Relaxed structures from a DFT study of a free-standing (100) film of 6 cation layers cut from body-centred tetragonal (P42/mnm) GaN; indexed on a 5.5 × 5.5 × 3.2 Å cell, 2×1 cell, with 2 HF taken up on each face per 35 Å² cell

They can include metastable forms, forms that only their symmetry keeps from distorting, and reference structures, such as a clean host or a free molecule. Many lattices were held, and may come from another functional. Learned potentials proposed many of the starting structures, and made any amorphous part.

A film (4 F, 24 Ga, 4 H and 24 N atoms), relaxed in r2SCAN+rVV10:
56
Lattice="6.3752 0 0 0 5.4695 0 0 0 31.8" pbc="T T F"
F 1.586 1.616 6.991
F 4.774 1.615 6.991
H 1.585 4.194 7.647
H 4.773 4.194 7.647
Ga 1.587 0.981 8.65
Ga 4.774 0.981 8.65
N 1.586 4.466 8.638
N 4.773 4.466 8.638
Ga 3.18 3.65 9.402
Ga 6.367 3.65 9.402
N 3.18 1.685 9.478
N 6.368 1.685 9.478
Ga 3.181 1.769 11.429
Ga 6.369 1.769 11.429
N 3.181 3.771 11.376
N 6.369 3.771 11.376
N 1.587 1.029 12.198
N 4.775 1.029 12.198
Ga 1.587 4.515 12.156
Ga 4.775 4.515 12.156
N 1.588 4.441 14.135
N 4.776 4.441 14.135
Ga 1.588 0.958 14.167
Ga 4.776 0.958 14.167
N 3.182 1.708 14.926
N 6.37 1.708 14.926
Ga 3.182 3.691 14.897
Ga 6.37 3.691 14.897
Ga 3.183 1.773 16.902
Ga 6.371 1.773 16.902
N 3.183 3.756 16.874
N 6.371 3.756 16.874
Ga 1.59 4.506 17.633
Ga 4.777 4.506 17.633
N 1.589 1.023 17.665
N 4.777 1.023 17.665
Ga 1.59 0.949 19.643
Ga 4.778 0.949 19.643
N 1.59 4.436 19.602
N 4.777 4.436 19.602
N 3.184 1.694 20.423
N 6.371 1.694 20.423
Ga 3.184 3.695 20.371
Ga 6.371 3.695 20.37
N 3.184 3.778 22.321
N 6.371 3.778 22.321
Ga 3.184 1.813 22.397
Ga 6.371 1.813 22.397
Ga 1.59 4.482 23.149
Ga 4.778 4.481 23.15
N 1.59 0.997 23.161
N 4.777 0.996 23.161
H 1.589 1.269 24.152
H 4.777 1.269 24.152
F 1.588 3.85 24.809
F 4.776 3.842 24.807
